Relaxed surfaces of MgB4 (Pnma)

Miller indices refer to the conventional cell with roughly a = 5.5 Å, b = 4.4 Å, c = 7.4 Å. A slab's termination, or an adsorbate's site, needn't be the most stable one. Unless it was free, the lattice is the bulk crystal's, which may come from another functional.

A (210) slab (80 B and 20 Mg atoms), relaxed in r2SCAN:
100
Lattice="7.3956 0 0 0 10.335 0 0 0 24.5829" pbc="T T F"
B 4.057 2.638 7.337
B 7.037 7.806 7.337
B 0.576 0.088 7.35
B 5.006 1.445 7.373
Mg 6.3 3.46 7.367
B 2.639 3.703 7.378
B 3.122 5.255 7.35
B 6.087 6.612 7.373
Mg 4.794 8.628 7.367
B 1.059 8.87 7.378
B 6.362 0.63 7.954
Mg 2.696 0.748 7.956
B 0.493 1.595 8.018
B 1.114 3.176 8.032
B 4.731 5.798 7.954
Mg 1.002 5.915 7.956
B 3.204 6.762 8.018
B 2.584 8.344 8.032
B 4.064 4.144 8.241
B 7.029 9.311 8.241
B 6.896 1.286 9.542
B 0.471 3.913 9.472
B 4.198 6.453 9.542
B 3.227 9.081 9.472
B 1.067 2.236 9.622
B 4.855 4.885 9.555
B 2.631 7.403 9.622
B 6.238 10.052 9.555
Mg 4.686 2.269 9.736
Mg 6.408 7.436 9.736
Mg 2.661 4.403 10.309
B 6.326 4.408 10.306
Mg 1.037 9.57 10.309
B 4.767 9.575 10.306
B 3.212 0.168 10.377
B 2.53 1.728 10.434
B 6.926 2.717 10.432
B 0.485 5.335 10.377
B 1.167 6.896 10.434
B 4.167 7.885 10.432
B 3.222 2.46 11.812
B 6.272 3.429 11.83
B 0.476 7.628 11.812
B 4.821 8.597 11.83
Mg 6.372 0.789 11.928
B 6.942 4.994 11.879
Mg 4.721 5.956 11.928
B 4.151 10.162 11.879
B 2.595 0.774 11.972
B 1.103 5.942 11.972
B 4.801 2.938 12.611
B 6.292 8.105 12.611
Mg 1.023 2.923 12.655
B 3.244 3.885 12.704
Mg 2.675 8.091 12.655
B 0.453 9.052 12.704
B 1.123 0.283 12.753
B 4.174 1.252 12.771
B 2.575 5.45 12.753
B 6.919 6.419 12.771
B 4.865 1.983 14.149
B 6.228 7.151 14.149
B 0.469 0.995 14.151
B 4.183 3.544 14.206
B 3.229 6.162 14.151
B 6.91 8.712 14.206
B 2.628 4.472 14.277
Mg 6.358 4.477 14.273
B 1.069 9.639 14.277
Mg 4.735 9.644 14.273
Mg 2.71 1.443 14.847
Mg 0.988 6.611 14.847
B 6.329 1.476 14.961
B 0.5 2.426 15.041
B 1.157 3.995 15.028
B 4.765 6.644 14.961
B 3.198 7.594 15.041
B 2.541 9.162 15.028
B 4.169 4.966 15.111
B 6.924 10.134 15.111
B 0.366 4.736 16.342
B 3.332 9.903 16.342
B 6.281 0.536 16.551
B 6.902 2.117 16.565
Mg 4.7 2.964 16.627
B 1.034 3.081 16.629
B 4.812 5.703 16.551
B 4.191 7.285 16.565
Mg 6.393 8.132 16.627
B 2.664 8.249 16.629
B 4.757 0.009 17.205
Mg 1.096 0.252 17.216
B 3.339 1.073 17.246
B 2.389 2.267 17.21
B 6.82 3.624 17.233
B 6.337 5.177 17.205
Mg 2.602 5.419 17.216
B 0.359 6.241 17.246
B 1.309 7.434 17.21
B 4.274 8.791 17.233

A (013) slab (80 B and 20 Mg atoms), relaxed in r2SCAN:
100
Lattice="5.4854 0 0 0 15.0772 0 0 0 24.2294" pbc="T T F"
B 0.765 5.836 7.262
B 1.978 13.374 7.262
Mg 2.363 2.05 7.506
B 4.362 3.394 7.533
B 1.481 7.244 7.469
B 5.362 7.211 7.494
Mg 0.38 9.589 7.506
B 3.866 10.932 7.533
B 2.867 14.75 7.494
B 1.262 14.783 7.469
B 0.073 4.414 7.604
Mg 3.293 5.62 7.6
B 2.67 11.952 7.604
Mg 4.935 13.159 7.6
B 4.614 1.998 8.372
B 3.614 9.536 8.372
B 3.937 0.465 8.491
B 0.214 0.554 8.485
B 4.291 8.003 8.491
B 2.529 8.093 8.485
B 5.145 3.522 9.251
B 3.083 11.061 9.251
B 0.68 2.008 9.377
B 2.063 9.546 9.377
B 1.399 3.463 9.513
B 1.344 11.001 9.513
Mg 0.354 5.929 9.613
Mg 2.389 13.467 9.613
B 3.47 7.152 9.69
B 4.758 14.691 9.69
B 0.699 0.525 10.234
B 2.044 8.064 10.234
Mg 2.955 1.439 10.371
Mg 5.273 8.978 10.371
B 3.447 5.699 10.462
B 4.781 13.238 10.462
B 4.244 4.208 10.578
B 2.435 4.252 10.62
B 3.984 11.747 10.578
B 0.307 11.79 10.62
B 1.214 7.24 11.466
B 3.04 7.211 11.458
B 5.188 14.75 11.458
B 1.528 14.779 11.466
B 2.026 5.739 11.578
B 0.716 13.278 11.578
Mg 0.242 2.345 11.767
B 3.472 3.35 11.812
Mg 2.501 9.883 11.767
B 4.756 10.889 11.812
B 2.013 4.283 12.418
B 0.729 11.821 12.418
Mg 5.244 5.288 12.462
Mg 2.984 12.827 12.462
B 3.459 1.894 12.651
B 4.769 9.432 12.651
B 2.446 0.422 12.771
B 4.271 0.393 12.763
B 3.957 7.931 12.763
B 0.297 7.96 12.771
B 3.05 3.382 13.609
B 5.178 10.92 13.609
B 1.241 3.425 13.651
B 1.501 10.963 13.651
B 2.038 1.934 13.768
B 0.704 9.473 13.768
Mg 2.531 6.194 13.859
Mg 0.212 13.733 13.859
B 4.787 7.108 13.995
B 3.441 14.647 13.995
B 2.015 0.481 14.539
B 0.728 8.02 14.539
Mg 5.132 1.704 14.616
Mg 3.096 9.243 14.616
B 4.087 4.17 14.716
B 4.142 11.709 14.716
B 4.806 5.625 14.852
B 3.422 13.164 14.852
B 0.34 4.111 14.979
B 2.403 11.649 14.979
B 5.272 7.079 15.745
B 1.549 7.168 15.739
B 2.956 14.618 15.745
B 1.194 14.707 15.739
B 0.872 5.636 15.858
B 1.871 13.174 15.858
Mg 2.192 2.013 16.63
B 5.413 3.219 16.625
Mg 0.551 9.552 16.63
B 2.815 10.758 16.625
B 0.124 0.422 16.735
B 1.124 4.24 16.697
Mg 3.123 5.583 16.724
B 2.619 7.961 16.735
B 1.619 11.778 16.697
Mg 5.105 13.121 16.724
B 4.004 0.389 16.76
B 4.224 7.927 16.76
B 4.721 1.797 16.968
B 3.507 9.336 16.968

A (011) slab (48 B and 12 Mg atoms), relaxed in r2SCAN with the first 20 atoms held:
60
Lattice="5.4854 0 0 0 8.5951 0 0 0 24.6158" pbc="T T F"
Mg 5.25 1.441 10.928
Mg 2.978 5.738 10.928
B 4.757 3.769 11.33
B 3.471 8.066 11.33
B 2.014 0.529 11.365
B 0.729 4.826 11.365
Mg 2.508 2.857 11.767
Mg 0.235 7.155 11.767
B 3.028 0.383 12.847
B 4.757 2.912 12.777
B 5.2 4.681 12.847
B 3.471 7.21 12.777
B 1.214 0.411 12.864
B 1.528 4.709 12.864
B 0.286 1.683 13.617
B 3.957 1.655 13.6
B 2.457 5.98 13.617
B 4.271 5.952 13.6
B 0.729 3.451 13.687
B 2.014 7.749 13.687
Mg 5.225 3.52 7.273
Mg 3.003 7.817 7.273
B 3.488 1.752 7.52
B 4.74 6.049 7.52
B 2.063 2.599 7.579
B 0.68 6.896 7.579
Mg 0.259 0.697 7.945
Mg 2.483 4.994 7.945
B 3.506 0.882 9.015
B 4.722 5.179 9.015
B 3.046 2.589 9.103
B 1.258 2.683 9.101
B 5.183 6.886 9.103
B 1.484 6.981 9.101
B 0.292 3.941 9.835
B 3.956 3.89 9.829
B 2.451 8.238 9.835
B 4.272 8.187 9.829
B 2.027 1.402 9.944
B 0.716 5.7 9.944
Mg 2.949 3.535 14.638
Mg 5.279 7.833 14.638
B 4.674 1.619 15.087
B 3.555 5.917 15.087
B 0.695 2.592 15.153
B 2.048 6.89 15.153
Mg 2.517 0.521 15.901
Mg 0.226 4.818 15.901
B 4.753 0.655 16.528
B 3.475 4.953 16.528
B 5.123 2.397 16.603
B 3.105 6.695 16.603
B 1.425 2.512 16.715
B 1.318 6.809 16.715
B 4.02 3.527 17.07
B 4.208 7.824 17.07
B 2.38 3.823 17.225
B 0.363 8.12 17.225
B 0.743 1.142 17.282
B 2 5.44 17.282

A (102) slab (64 B and 16 Mg atoms), relaxed in r2SCAN:
80
Lattice="4.3796 0 0 0 13.2308 0 0 0 25.6513" pbc="T T F"
Mg 3.285 4.703 7.25
Mg 3.285 7.854 7.51
B 3.285 11.204 7.497
B 3.285 1.19 7.643
B 0.285 2.233 7.648
B 1.905 2.233 7.648
B 1.095 5.862 8.005
B 3.285 12.754 8.131
B 2.426 9.942 8.194
B 4.143 9.942 8.194
B 0.288 11.697 8.204
B 1.901 11.697 8.204
B 1.095 8.921 8.275
B 3.285 2.741 8.479
Mg 1.095 0.546 8.918
B 2.44 6.196 8.999
B 4.129 6.196 8.999
B 1.095 7.366 9.014
Mg 1.095 3.828 9.153
B 1.095 10.439 9.287
B 3.285 2.677 10.252
Mg 3.285 9.244 10.341
Mg 3.285 12.491 10.504
B 3.285 5.744 10.569
B 0.254 6.925 10.569
B 1.936 6.925 10.569
B 1.095 10.486 11.04
B 1.095 0.362 11.328
B 2.445 1.409 11.252
B 4.125 1.409 11.252
B 0.255 3.124 11.33
B 1.934 3.124 11.33
B 3.285 4.159 11.263
B 3.285 7.26 11.559
B 2.444 10.817 12.037
B 4.126 10.817 12.037
Mg 1.095 5.268 12.073
B 1.095 12.008 12.06
B 1.095 1.869 12.347
Mg 1.095 8.459 12.278
B 3.285 7.228 13.304
Mg 3.285 0.638 13.373
Mg 3.285 3.829 13.579
B 3.285 10.319 13.592
B 0.254 11.511 13.615
B 1.936 11.511 13.615
B 1.095 1.836 14.092
B 2.445 5.973 14.321
B 4.124 5.973 14.321
B 3.285 8.735 14.323
B 1.095 4.938 14.389
B 0.255 7.688 14.399
B 1.935 7.688 14.399
B 3.285 11.842 14.611
B 2.444 2.172 15.083
B 4.126 2.172 15.083
B 1.095 3.353 15.083
Mg 1.095 9.836 15.147
Mg 1.095 13.084 15.31
B 1.095 6.42 15.4
B 3.285 11.889 16.364
Mg 3.285 5.269 16.498
B 3.285 1.73 16.637
B 0.25 2.901 16.653
B 1.94 2.901 16.653
Mg 3.285 8.551 16.733
B 1.095 6.356 17.172
B 3.285 0.176 17.376
B 2.478 10.631 17.447
B 4.091 10.631 17.447
B 1.095 9.573 17.52
B 0.236 12.386 17.457
B 1.953 12.386 17.457
B 3.285 3.235 17.647
B 2.475 6.864 18.003
B 4.094 6.864 18.003
B 1.095 7.907 18.008
Mg 1.095 1.242 18.141
B 1.095 11.123 18.154
Mg 1.095 4.394 18.401

A (123) slab (112 B and 28 Mg atoms), relaxed in r2SCAN:
140
Lattice="10.1964 0 0 4.0209 11.1073 0 0 0 25.1728" pbc="T T F"
Mg 8.657 3.421 7.417
B 10.852 6.022 7.441
Mg 3.05 2.675 7.54
B 7.578 5.542 7.604
B 10.122 7.449 7.598
B 8.111 0.307 7.737
B 4.909 4.61 7.729
B 11.886 4.691 7.752
B 3.791 0.36 7.861
B 6.515 4.249 7.874
B 9.156 5.988 8.041
B 6.673 10.384 7.991
B 4.473 6.218 8.095
B 6.104 5.965 8.181
Mg 7.38 8.095 8.164
B 12.621 9.993 8.176
B 11.109 3.321 8.338
B 3.356 4.986 8.262
Mg 10.085 9.844 8.296
Mg 12.239 7.774 8.39
B 10.323 4.755 8.619
Mg 4.632 9.494 8.622
B 7.707 1.544 8.709
B 4.567 1.284 8.975
B 1.883 0.331 9.146
B 7.033 3.065 9.076
B 9.436 7.324 9.162
B 8.957 0.288 9.319
B 1.354 2.072 9.416
B 5.328 6.94 9.358
B 3.602 6.295 9.497
B 6.119 1.64 9.595
B 7.568 10.991 9.566
B 3.067 1.557 9.768
B 9.529 5.658 9.827
B 12.036 9.981 9.827
B 0.347 0.671 9.893
B 7.374 0.417 10.134
Mg 4.295 3.627 10.095
Mg 9.083 3.307 10.286
B 8.719 8.274 10.311
Mg 6.951 5.532 10.387
Mg 11.738 5.125 10.51
B 5.592 8.097 10.521
B 6.53 3.007 10.703
B 2.863 7.161 10.714
B 8.153 9.823 10.665
B 2.31 2.536 10.91
B 9.977 7.049 10.872
B 4.588 6.646 11.014
B 12.562 8.844 11.026
B 10.863 1.863 11.07
B 7.165 8.396 11.188
B 6.638 1.328 11.34
B 4.105 8.331 11.297
B 9.023 5.607 11.444
B 11.567 7.41 11.515
Mg 5.433 10.373 11.494
Mg 10.272 9.927 11.572
B 8.412 7.173 11.731
Mg 4.058 0.975 11.818
Mg 8.911 0.614 11.918
B 5.805 3.938 11.903
B 2.636 3.734 12.076
B 5.16 5.489 12.205
B 10.128 2.765 12.312
B 7.619 9.755 12.27
B 7.057 2.707 12.42
B 3.378 9.264 12.484
B 1.654 2.282 12.556
B 9.612 4.476 12.617
B 11.909 8.601 12.688
B 4.209 4.05 12.753
B 11.335 3.992 12.861
B 7.669 8.11 12.903
B 6.107 1.269 12.968
B 8.631 3.024 13.097
B 5.461 2.819 13.269
Mg 2.356 6.144 13.255
Mg 7.208 5.783 13.355
B 6.876 10.692 13.442
Mg 5.015 7.938 13.601
B 2.243 1.15 13.729
Mg 9.854 7.492 13.678
B 13.916 10.454 13.658
B 4.628 5.43 13.833
B 11.182 9.534 13.875
B 8.123 9.469 13.985
B 10.599 4.895 14.103
B 12.922 9.02 14.146
B 6.678 0.111 14.159
B 8.956 4.221 14.263
B 5.31 10.816 14.301
B 4.737 3.75 14.469
B 7.135 8.041 14.508
B 12.424 10.704 14.458
Mg 9.725 1.633 14.663
B 9.695 9.768 14.651
Mg 4.315 1.226 14.786
Mg 2.183 3.451 14.887
B 6.568 9.591 14.862
B 3.892 6.341 15.039
Mg 6.971 3.13 15.078
B 1.737 1.1 15.345
B 10.92 6.087 15.28
B 3.251 7.884 15.346
B 8.199 5.2 15.405
B 5.147 5.118 15.578
B 7.719 6.874 15.606
B 7.664 0.463 15.676
B 9.912 4.685 15.757
B 9.959 10.925 15.815
B 12.506 6.469 15.854
B 9.383 6.427 16.027
B 5.851 10.541 16.011
B 4.233 3.692 16.097
B 6.699 5.473 16.198
B 3.559 5.214 16.463
B 0.943 2.003 16.554
Mg 10.656 8.371 16.551
B 10.354 3.437 16.835
Mg 13.245 10.091 16.783
B 7.91 1.771 16.91
Mg 5.202 8.021 16.877
B 5.162 0.792 16.992
B 12.862 7.872 16.997
Mg 7.907 9.77 17.009
B 6.793 0.54 17.078
B 2.111 0.77 17.132
B 8.614 7.481 17.182
B 4.752 2.509 17.299
B 7.475 6.398 17.312
B 6.357 2.147 17.443
B 9.576 2.066 17.421
B 3.156 6.45 17.436
B 3.688 1.216 17.569
Mg 8.217 4.083 17.633
B 5.165 10.416 17.575
B 0.414 0.736 17.732
Mg 2.609 3.337 17.755

A (121) slab (96 B and 24 Mg atoms), relaxed in r2SCAN:
120
Lattice="9.2079 0 0 -2.6722 9.84 0 0 0 25.7099" pbc="T T F"
Mg 4.533 1.172 6.901
B 7.239 1.201 7.127
B 8.83 1.31 7.445
B 6.507 2.656 7.442
B 2.551 2.003 7.542
Mg 2.436 4.806 7.671
B 5.544 5.631 7.665
Mg -0.523 3.789 7.949
B 3.884 9.69 7.92
B 6.237 4.143 8.032
B 0.371 5.896 8.034
B 4.159 6.402 8.018
B 0.045 7.436 8.063
B 0.942 1.777 8.166
B 5.653 7.149 8.157
Mg -1.627 9.193 8.325
B 4.218 8.146 8.513
B 3.467 2.872 8.647
B 6.21 1.302 8.653
B 5.209 2.798 8.754
B 1.341 6.982 9.18
B 3.052 6.959 9.185
B 2.328 1.621 9.31
B 0.354 8.463 9.32
Mg 7.28 6.132 9.365
B 5.705 8.112 9.539
B 0.864 2.498 9.814
B 6.265 3.795 9.758
B 0.353 5.628 9.772
B 2.906 0.144 10.048
Mg 8.126 0.895 10.037
B 2.461 3.292 9.983
Mg 2.511 9.484 9.957
B 6.121 2.071 10.141
Mg 4.259 5.08 10.113
B 4.075 7.78 10.274
B 0.948 4.175 10.46
B 0.217 7.139 10.567
B 6.713 8.852 10.68
B -0.776 8.675 10.757
B -0.173 2.908 11.099
B 7.286 3.065 11.08
B 6.308 4.605 11.228
B 5.579 7.593 11.277
Mg 3.929 2.121 11.503
B 2.452 4.057 11.484
Mg 2.301 6.776 11.705
B 0.32 9.663 11.728
B 6.231 1.767 11.8
B 4.068 8.518 11.778
B 6.214 6.132 11.964
B 5.709 9.226 12.012
Mg 0.986 1.086 12.107
B 0.219 7.911 12.074
B 0.837 3.759 12.193
Mg -0.698 5.64 12.194
B 6.867 0.31 12.495
B 6.205 3.308 12.496
B 3.458 4.884 12.59
B 5.196 4.797 12.654
B 1.34 8.942 13.056
B 3.078 8.854 13.12
B 3.003 0.591 13.214
B 2.341 3.588 13.215
B 8.371 0.14 13.517
Mg -1.974 8.099 13.516
Mg 8.222 2.812 13.603
B 6.316 5.827 13.636
B 0.827 4.512 13.698
B 0.322 7.606 13.746
B 2.977 2.132 13.91
B 2.468 5.221 13.932
B 6.216 4.075 13.982
Mg 4.234 6.963 14.004
Mg 5.278 1.777 14.207
B 4.084 9.682 14.226
B 0.956 6.146 14.433
B 0.228 9.134 14.482
B 1.922 0.833 14.629
B 0.173 0.99 14.611
B -0.178 4.886 15.03
B 7.312 5.064 14.953
B 6.319 6.599 15.143
B 5.588 9.564 15.25
B 2.461 5.959 15.436
B 3.087 1.828 15.568
Mg 2.277 8.658 15.597
B 6.747 0.607 15.727
Mg 1.082 3.003 15.673
B 6.302 3.755 15.662
Mg 4.025 4.255 15.753
B 8.344 1.401 15.896
B 6.182 8.11 15.938
B 2.943 0.104 15.952
B 0.83 5.627 16.171
Mg -0.744 7.606 16.345
B 6.879 2.278 16.4
B 6.181 5.275 16.39
B 3.484 6.78 16.525
B 5.194 6.757 16.53
B 3.999 1.101 16.956
B 5.741 1.026 17.063
B 2.998 2.596 17.056
B 2.318 5.593 17.197
Mg -1.045 4.545 17.385
B 8.266 2.121 17.544
B 6.491 6.302 17.647
B 0.883 6.589 17.553
B 2.376 7.337 17.692
B 6.164 7.842 17.676
B 0.299 9.596 17.678
Mg 0.523 0.11 17.76
B 2.651 4.048 17.79
B 0.991 8.108 18.045
Mg 4.099 8.932 18.039
B 6.657 1.895 18.167
B 2.701 1.242 18.268
B 0.377 2.589 18.265
B 1.969 2.698 18.583
Mg 4.675 2.727 18.809

A (101) slab (48 B and 12 Mg atoms), relaxed in r2SCAN:
60
Lattice="4.3796 0 0 0 9.2079 0 0 0 26.9285" pbc="T T F"
Mg 1.095 0.042 7.285
B 1.095 2.439 7.526
Mg 3.285 4.997 7.482
B 3.285 8.257 8.143
B 2.473 2.846 8.226
B 4.097 2.846 8.226
B 1.095 5.7 8.367
B 1.095 3.937 8.639
B 2.442 6.724 8.708
B 4.127 6.724 8.708
B 0.249 8.322 9.339
B 1.941 8.322 9.339
B 3.285 1.878 9.509
B 3.285 0.125 9.609
B 1.095 6.78 9.894
B 0.254 3.026 9.96
B 1.936 3.026 9.96
Mg 3.285 5.313 10.505
Mg 1.095 0.894 10.73
B 3.285 2.985 10.98
B 1.095 6.191 11.555
Mg 3.285 8.246 11.694
Mg 1.095 3.889 12.077
B 3.285 2.347 12.597
B 2.442 6.164 12.608
B 4.127 6.164 12.608
B 1.095 9.033 12.88
B 1.095 7.286 13.013
B 2.443 0.833 13.143
B 4.127 0.833 13.143
B 0.253 2.435 13.785
B 1.937 2.435 13.785
B 3.285 5.19 13.915
B 3.285 3.443 14.048
B 1.095 0.921 14.332
B 0.252 6.312 14.32
B 1.938 6.312 14.32
Mg 3.285 8.587 14.852
Mg 1.095 4.23 15.235
B 3.285 6.285 15.373
B 1.095 0.283 15.949
Mg 3.285 2.374 16.198
Mg 1.095 7.162 16.423
B 2.444 0.242 16.969
B 4.126 0.242 16.969
B 3.285 5.696 17.034
B 1.095 3.143 17.32
B 1.095 1.389 17.419
B 2.439 4.154 17.589
B 4.13 4.154 17.589
B 0.252 5.752 18.22
B 1.938 5.752 18.22
B 3.285 8.538 18.289
B 3.285 6.776 18.561
B 0.283 0.422 18.703
B 1.907 0.422 18.703
B 1.095 4.219 18.786
B 3.285 0.829 19.402
Mg 1.095 7.479 19.447
Mg 3.285 3.226 19.643

A (212) slab (96 B and 24 Mg atoms), relaxed in r2SCAN with the first 48 atoms held:
120
Lattice="9.2079 0 0 3.2678 9.8048 0 0 0 26.6326" pbc="T T F"
B 2.441 0.901 11.096
B 9.444 8.224 11.157
Mg 4.232 4.724 11.371
B 10.554 9.627 11.371
B 3.449 2.218 11.481
B 12.295 9.566 11.491
B 5.189 2.158 11.601
Mg 11.512 7.06 11.601
B 6.299 3.561 11.815
B 0.827 1.078 11.876
B 10.134 4.32 12.175
Mg 7.188 9.186 12.247
B 2.441 3.312 12.309
B 6.244 6.734 12.25
B 6.177 0.83 12.37
B 10.035 2.58 12.632
B 6.299 5.062 12.57
Mg 8.556 6.511 12.693
B 9.5 8.963 12.69
B 2.342 1.572 12.765
B 6.177 2.332 13.125
B 2.441 4.814 13.064
B 7.286 3.735 13.339
Mg 4.232 8.637 13.339
B 3.449 6.131 13.449
B 9.027 3.674 13.459
Mg 8.244 1.168 13.569
B 5.189 6.07 13.569
B 10.035 4.991 13.844
B 6.299 7.473 13.783
B 10.134 8.233 14.143
B 2.976 0.841 14.218
Mg 3.92 3.294 14.215
B 6.177 4.743 14.338
B 2.441 7.225 14.277
B 6.299 8.975 14.538
B 10.035 6.493 14.599
Mg 5.288 0.619 14.661
B 6.232 3.071 14.658
B 2.342 5.485 14.733
B 11.649 8.726 15.032
B 6.177 6.244 15.093
Mg 0.964 2.745 15.307
B 7.286 7.647 15.307
B 0.181 0.238 15.417
B 9.027 7.587 15.427
B 1.922 0.178 15.537
Mg 8.244 5.08 15.537
B 5.469 3.356 7.14
B 6.818 4.181 7.454
Mg 7.568 6.791 7.533
B 8.517 4.22 7.696
B 4.26 2.79 7.993
B 9.431 5.551 7.963
Mg 7.01 1.648 8.27
B 5.829 5.262 8.32
B 9.53 8.8 8.305
B 9.259 2.8 8.419
B 4.359 6.041 8.517
B 4.134 4.358 8.634
B 9.636 7.099 8.564
Mg 4.216 0.492 8.696
B 5.716 3.598 8.913
B 9.578 1.428 8.97
Mg 11.704 8.693 8.957
B 5.759 6.811 9.064
B 9.332 4.384 9.196
Mg 2.36 2.884 9.313
B 3.072 5.564 9.45
B 10.55 5.712 9.357
B 6.736 8.133 9.466
B 8.491 8.059 9.633
B 4.072 6.984 9.838
B 9.524 9.489 9.857
B 0.943 0.404 10.195
B 6.273 2.829 10.321
Mg 7.203 5.271 10.255
B 5.75 9.222 10.318
B 9.502 6.735 10.387
B 6.252 1.158 10.615
B 4.124 8.471 10.639
B 9.507 5.066 10.747
Mg 8.547 2.679 10.786
B 5.624 7.492 10.773
B 3.016 1.584 15.739
B 10.002 8.918 15.825
B 6.874 2.334 16.128
Mg 3.98 7.129 16.099
B 2.975 4.737 16.172
B 8.376 1.331 16.277
B 6.215 8.654 16.293
B 2.964 3.065 16.53
B 6.736 0.606 16.584
Mg 5.29 4.48 16.608
B 6.277 6.99 16.629
B 11.52 9.406 16.709
B 2.911 0.335 17.026
B 8.398 2.806 17.077
B 3.974 1.747 17.279
Mg 10.22 6.62 17.31
B 5.74 1.69 17.435
B 9.388 4.245 17.489
B 1.933 4.084 17.564
B 3.155 5.421 17.703
B 6.744 2.974 17.837
Mg 8.207 9.294 17.771
B 2.813 8.355 17.923
Mg 0.747 1.121 17.983
B 6.841 6.257 18.136
B 8.268 5.35 18.151
B 2.844 2.691 18.373
B 8.143 3.687 18.488
B 3.149 6.985 18.483
B 2.944 0.976 18.595
B 6.719 4.525 18.596
Mg 5.403 8.125 18.639
B 3.057 4.24 18.965
B 3.946 5.6 19.219
B 5.623 5.613 19.153
Mg 4.958 3.024 19.354

A (203) slab (96 B and 24 Mg atoms), relaxed in r2SCAN:
120
Lattice="4.3796 0 0 0 22.1266 0 0 0 25.9425" pbc="T T F"
Mg 3.285 3.956 7.367
B 3.285 7.265 7.689
B 1.095 1.517 7.938
B 1.095 4.859 8.083
B 2.427 5.908 8.213
B 4.142 5.908 8.213
Mg 1.095 21.249 8.153
B 3.285 10.449 8.265
B 0.275 11.476 8.415
B 1.915 11.476 8.415
Mg 3.285 14.042 8.394
B 2.47 2.065 8.541
B 4.1 2.065 8.541
B 0.286 7.636 8.469
B 1.904 7.636 8.469
B 3.285 8.703 8.55
B 1.095 3.213 8.701
Mg 3.285 17.212 9.12
B 3.285 20.548 9.213
B 3.285 11.887 9.326
B 1.095 15.064 9.283
B 1.095 6.204 9.355
Mg 1.095 9.632 9.42
B 3.285 1.437 10.007
B 1.095 18.121 9.957
Mg 1.095 12.874 10.119
B 2.442 19.16 10.066
B 4.128 19.16 10.066
B 0.254 2.647 10.189
B 1.936 2.647 10.189
Mg 3.285 4.99 10.293
B 2.437 15.289 10.306
B 4.132 15.289 10.306
B 0.249 20.852 10.362
B 1.941 20.852 10.362
B 3.285 21.884 10.443
B 1.095 16.459 10.473
Mg 3.285 8.203 10.881
B 1.095 6.074 11.118
B 3.285 11.632 11.074
B 3.285 2.839 11.196
B 1.095 19.482 11.221
Mg 1.095 0.709 11.349
B 1.095 9.173 11.805
B 3.285 14.621 11.802
B 2.444 10.23 11.877
B 4.126 10.23 11.877
B 0.252 15.798 11.958
B 1.937 15.798 11.958
Mg 1.095 3.897 12.079
B 2.443 6.301 12.149
B 4.126 6.301 12.149
Mg 3.285 18.167 12.082
B 0.255 11.919 12.204
B 1.935 11.919 12.204
B 1.095 7.483 12.299
B 3.285 12.953 12.291
Mg 3.285 21.271 12.71
B 3.285 2.574 12.919
B 1.095 10.529 13.023
B 3.285 16.003 12.991
B 1.095 19.226 12.952
Mg 1.095 13.959 13.233
B 3.285 5.62 13.643
B 1.095 0.15 13.652
B 2.445 1.184 13.738
B 4.124 1.184 13.738
B 0.253 6.802 13.793
B 1.936 6.802 13.793
Mg 3.285 9.207 13.864
Mg 1.095 17.063 13.861
B 2.442 19.432 13.985
B 4.127 19.432 13.985
B 0.254 2.873 14.065
B 1.936 2.873 14.065
B 3.285 3.93 14.137
B 1.095 20.608 14.14
Mg 3.285 12.395 14.593
B 1.095 10.265 14.746
B 3.285 15.748 14.722
B 3.285 7.03 14.825
B 1.095 1.471 14.868
Mg 1.095 4.9 15.061
B 1.095 13.346 15.499
B 3.285 18.771 15.47
Mg 1.095 8.113 15.65
B 2.439 14.378 15.581
B 4.13 14.378 15.581
B 0.248 19.941 15.637
B 1.942 19.941 15.637
Mg 3.285 0.229 15.824
B 2.444 10.456 15.754
B 4.125 10.456 15.754
B 1.095 11.667 15.936
B 0.252 16.07 15.877
B 1.938 16.07 15.877
B 3.285 17.109 15.985
Mg 3.285 3.471 16.523
B 1.095 1.217 16.616
B 3.285 6.899 16.587
B 1.095 14.681 16.73
B 3.285 20.165 16.659
Mg 1.095 18.018 16.822
B 3.285 9.89 17.241
B 1.095 4.4 17.393
B 0.28 11.038 17.402
B 1.91 11.038 17.402
B 2.465 1.627 17.527
B 4.105 1.627 17.527
B 2.476 5.467 17.474
B 4.094 5.467 17.474
Mg 1.095 21.188 17.549
B 1.095 2.654 17.677
B 0.237 7.195 17.729
B 1.952 7.195 17.729
Mg 3.285 13.981 17.789
B 3.285 8.245 17.86
B 3.285 11.586 18.005
B 1.095 5.838 18.254
Mg 1.095 9.147 18.576

A (100) slab (32 B and 8 Mg atoms), relaxed in r2SCAN with the first 16 atoms held:
40
Lattice="4.3796 0 0 0 7.3956 0 0 0 24.8207" pbc="T T F"
B 0.254 3.234 10.396
B 1.935 3.234 10.396
B 1.095 6.27 10.882
B 3.285 2.572 11.196
B 2.444 6.932 11.682
B 4.125 6.932 11.682
B 3.285 1.094 12.125
Mg 3.285 4.724 12.175
Mg 1.095 2.672 12.645
B 1.095 6.302 12.696
B 0.254 0.464 13.139
B 1.935 0.464 13.139
B 1.095 4.824 13.625
B 3.285 1.126 13.939
B 2.444 4.162 14.425
B 4.125 4.162 14.425
B 0.295 0.631 7.678
B 1.895 0.631 7.678
Mg 1.095 2.762 7.659
B 1.095 6.602 7.661
B 3.285 1.371 8.156
B 1.095 4.976 8.228
Mg 3.285 6.223 8.162
B 2.45 4.251 9.026
B 4.12 4.251 9.026
B 3.285 2.668 9.338
B 1.095 4.815 10.031
Mg 1.095 0.944 10.055
B 3.285 2.581 14.79
Mg 3.285 6.451 14.766
B 1.095 4.728 15.483
B 0.26 3.145 15.795
B 1.93 3.145 15.795
B 3.285 2.42 16.593
Mg 1.095 1.172 16.658
B 1.095 6.024 16.665
B 2.485 6.765 17.143
B 4.085 6.765 17.143
B 3.285 0.794 17.159
Mg 3.285 4.634 17.161
